Relaxed crystal structures

Si4C3NF (Pnma), relaxed in r2SCAN:
{"group": "Pnma", "cell": {"a": 30.425, "b": 3.025, "c": 4.345}, "sites": [["Si", "4c", 0.2248, 0.25, 0.9119], ["Si", "4c", 0.1738, 0.75, 0.4122], ["Si", "4c", 0.123, 0.25, 0.9139], ["Si", "4c", 0.0746, 0.75, 0.4432], ["C", "4c", 0.2244, 0.75, 0.1642], ["C", "4c", 0.1741, 0.25, 0.666], ["C", "4c", 0.1218, 0.75, 0.1629], ["N", "4c", 0.0791, 0.25, 0.6505], ["F", "4c", 0.0294, 0.75, 0.2658]]}

Si4C2ON2 (Pnma), relaxed in r2SCAN:
{"group": "Pnma", "cell": {"a": 13.713, "b": 2.984, "c": 9.822}, "sites": [["Si", "4c", 0.2172, 0.25, 0.3508], ["Si", "4c", 0.1636, 0.75, 0.5967], ["Si", "4c", 0.0886, 0.25, 0.8314], ["Si", "4c", 0.1417, 0.75, 0.0954], ["C", "4c", 0.2059, 0.25, 0.1623], ["C", "4c", 0.1482, 0.75, 0.9037], ["N", "4c", 0.1687, 0.75, 0.4204], ["N", "4c", 0.1118, 0.25, 0.6558], ["O", "4c", 0.9723, 0.25, 0.8587]]}

C7HN (Pnma), relaxed in r2SCAN:
{"group": "Pnma", "cell": {"a": 4.22, "b": 6.899, "c": 12.024}, "sites": [["C", "4c", 0.0136, 0.25, 0.3011], ["C", "4c", 0.6807, 0.25, 0.3008], ["C", "4c", 0.1804, 0.25, 0.4037], ["C", "4c", 0.5151, 0.25, 0.4034], ["C", "4c", 1.0183, 0.25, 0.5068], ["C", "4c", 0.6773, 0.25, 0.5061], ["C", "4c", 0.4899, 0.25, 0.6037], ["N", "4c", 0.1768, 0.25, 0.6049], ["H", "4c", 0.6057, 0.25, 0.6843]]}

C (Fd-3m), relaxed in r2SCAN:
{"group": "Fd-3m", "origin": 1, "cell": {"a": 3.56}, "sites": [["C", "8a", 0, 0, 0]]}

BeB4C2N2 (Pnma), relaxed in r2SCAN:
{"group": "Pnma", "cell": {"a": 17.992, "b": 2.608, "c": 6.193}, "sites": [["Be", "4c", 0.2264, 0.25, 0.3946], ["C", "4c", 0.1454, 0.25, 0.2205], ["B", "4c", 0.1848, 0.75, 0.1888], ["C", "4c", 0.2754, 0.75, 0.1996], ["B", "4c", 0.3223, 0.25, 0.2113], ["N", "4c", 0.4015, 0.25, 0.2283], ["B", "4c", 0.441, 0.75, 0.2359], ["N", "4c", 0.5206, 0.75, 0.2497], ["B", "4c", 0.5605, 0.25, 0.2562]]}

NaLi2B3C3 (Pnma), relaxed in r2SCAN:
{"group": "Pnma", "cell": {"a": 7.508, "b": 2.762, "c": 14.343}, "sites": [["Na", "4c", -0.0002, 0.25, 0.0851], ["Li", "4c", 0.0013, 0.75, 0.2549], ["Li", "4c", -0.0008, 0.25, 0.4165], ["B", "4c", 0.2578, 0.25, 0.1953], ["B", "4c", 0.2335, 0.75, 0.3612], ["B", "4c", 0.2272, 0.25, 0.5282], ["C", "4c", 0.2731, 0.25, 0.9725], ["C", "4c", 0.267, 0.75, 0.1399], ["C", "4c", 0.2384, 0.25, 0.3056]]}

LiBC7 (Pnma), relaxed in r2SCAN:
{"group": "Pnma", "cell": {"a": 17.472, "b": 2.518, "c": 7.47}, "sites": [["Li", "4c", 0.1892, 0.25, 0.478], ["B", "4c", 0.2283, 0.75, 0.2254], ["C", "4c", 0.2737, 0.25, 0.226], ["C", "4c", 0.3555, 0.25, 0.2344], ["C", "4c", 0.3966, 0.75, 0.2377], ["C", "4c", 0.4778, 0.75, 0.2458], ["C", "4c", 0.0178, 0.25, 0.2504], ["C", "4c", 0.0993, 0.25, 0.2433], ["C", "4c", 0.1403, 0.75, 0.2399]]}

LiBC7 (Pnma), relaxed in BEEF-vdW:
{"group": "Pnma", "cell": {"a": 17.537, "b": 2.527, "c": 7.531}, "sites": [["Li", "4c", 0.19, 0.25, 0.4772], ["B", "4c", 0.2303, 0.75, 0.2263], ["C", "4c", 0.2756, 0.25, 0.2266], ["C", "4c", 0.3574, 0.25, 0.2347], ["C", "4c", 0.3984, 0.75, 0.2382], ["C", "4c", 0.4796, 0.75, 0.2466], ["C", "4c", 0.0197, 0.25, 0.2497], ["C", "4c", 0.1012, 0.25, 0.2429], ["C", "4c", 0.1422, 0.75, 0.2399]]}

LiBC7 (Pnma), relaxed in r2SCAN:
{"group": "Pnma", "cell": {"a": 17.509, "b": 2.518, "c": 7.56}, "sites": [["Li", "4c", 0.0742, 0.75, 0.4964], ["B", "4c", 0.9841, 0.75, 0.2548], ["C", "4c", 0.0293, 0.25, 0.2591], ["C", "4c", 0.1109, 0.25, 0.2503], ["C", "4c", 0.1521, 0.75, 0.2484], ["C", "4c", 0.2332, 0.75, 0.2466], ["C", "4c", 0.2732, 0.25, 0.2457], ["C", "4c", 0.3546, 0.25, 0.243], ["C", "4c", 0.3956, 0.75, 0.2393]]}

LiB3C3N2 (Pnma), relaxed in SCAN:
{"group": "Pnma", "cell": {"a": 17.602, "b": 2.544, "c": 7.301}, "sites": [["Li", "4c", 0.1934, 0.25, 0.4874], ["B", "4c", 0.9816, 0.75, 0.2428], ["N", "4c", 0.0214, 0.25, 0.243], ["B", "4c", 0.1043, 0.25, 0.2441], ["C", "4c", 0.1487, 0.75, 0.2487], ["C", "4c", 0.2293, 0.75, 0.2398], ["C", "4c", 0.2713, 0.25, 0.239], ["B", "4c", 0.3582, 0.25, 0.2569], ["N", "4c", 0.3988, 0.75, 0.2553]]}

LiB2C5N (Pnma), relaxed in SCAN:
{"group": "Pnma", "cell": {"a": 8.769, "b": 2.529, "c": 14.261}, "sites": [["Li", "4c", 0.0336, 0.25, 0.2506], ["B", "4c", 0.6234, 0.75, 0.1131], ["N", "4c", 0.7049, 0.25, 0.1168], ["B", "4c", 0.8725, 0.25, 0.1186], ["C", "4c", 0.9612, 0.75, 0.1226], ["C", "4c", 0.1235, 0.75, 0.1205], ["C", "4c", 0.2056, 0.25, 0.1209], ["C", "4c", 0.3674, 0.25, 0.1198], ["C", "4c", 0.4487, 0.75, 0.1198]]}

LiB2C5N (Pnma), relaxed in r2SCAN:
{"group": "Pnma", "cell": {"a": 8.784, "b": 2.533, "c": 14.328}, "sites": [["Li", "4c", 0.0337, 0.25, 0.2505], ["B", "4c", 0.6246, 0.75, 0.1135], ["N", "4c", 0.706, 0.25, 0.1171], ["B", "4c", 0.8736, 0.25, 0.1192], ["C", "4c", 0.9624, 0.75, 0.1233], ["C", "4c", 0.1247, 0.75, 0.1216], ["C", "4c", 0.2068, 0.25, 0.1219], ["C", "4c", 0.3686, 0.25, 0.1207], ["C", "4c", 0.4498, 0.75, 0.1205]]}

LiB2C5N (Imm2), relaxed in r2SCAN:
{"group": "Imm2", "cell": {"a": 5.051, "b": 7.65, "c": 8.795}, "sites": [["Li", "4d", 0, 0.2464, 0.034], ["B", "4c", 0.2468, 0, 0.6303], ["N", "2a", 0, 0, 0.7122], ["N", "2b", 0, 0.5, 0.2115], ["B", "2a", 0, 0, 0.8785], ["B", "2b", 0, 0.5, 0.38], ["C", "4c", 0.2494, 0, 0.9683], ["C", "4c", 0.251, 0, 0.1305], ["C", "2a", 0, 0, 0.2131], ["C", "2b", 0, 0.5, 0.712], ["C", "2a", 0, 0, 0.3753], ["C", "2b", 0, 0.5, 0.8735], ["C", "4c", 0.2497, 0, 0.4556]]}

LiB2C5N (Amm2), relaxed in r2SCAN:
{"group": "Amm2", "cell": {"a": 14.274, "b": 5.076, "c": 8.76}, "sites": [["Li", "8f", 0.1291, 0.2501, 0.25], ["B", "2a", 0, 0, 0.1636], ["B", "2a", 0, 0, 0.6636], ["C", "4d", 0, 0.25, 0.0786], ["C", "2a", 0, 0, 0.3372], ["C", "2a", 0, 0, 0.8372], ["C", "4d", 0, 0.2499, 0.4191], ["B", "4c", 0.2629, 0, 0.3342], ["C", "4c", 0.2592, 0, 0.1626], ["C", "4c", 0.2593, 0, 0.6664], ["C", "8f", 0.2598, 0.2563, 0.4191], ["C", "4c", 0.2605, 0, 0.8359], ["C", "8f", 0.2594, 0.2472, 0.0821], ["N", "2b", 0.5, 0, 0.0006], ["N", "2b", 0.5, 0, 0.5006], ["N", "4e", 0.5, 0.25, 0.2505], ["B", "2b", 0.5, 0, 0.1673], ["B", "2b", 0.5, 0, 0.6673], ["B", "4e", 0.5, 0.25, 0.4173]]}
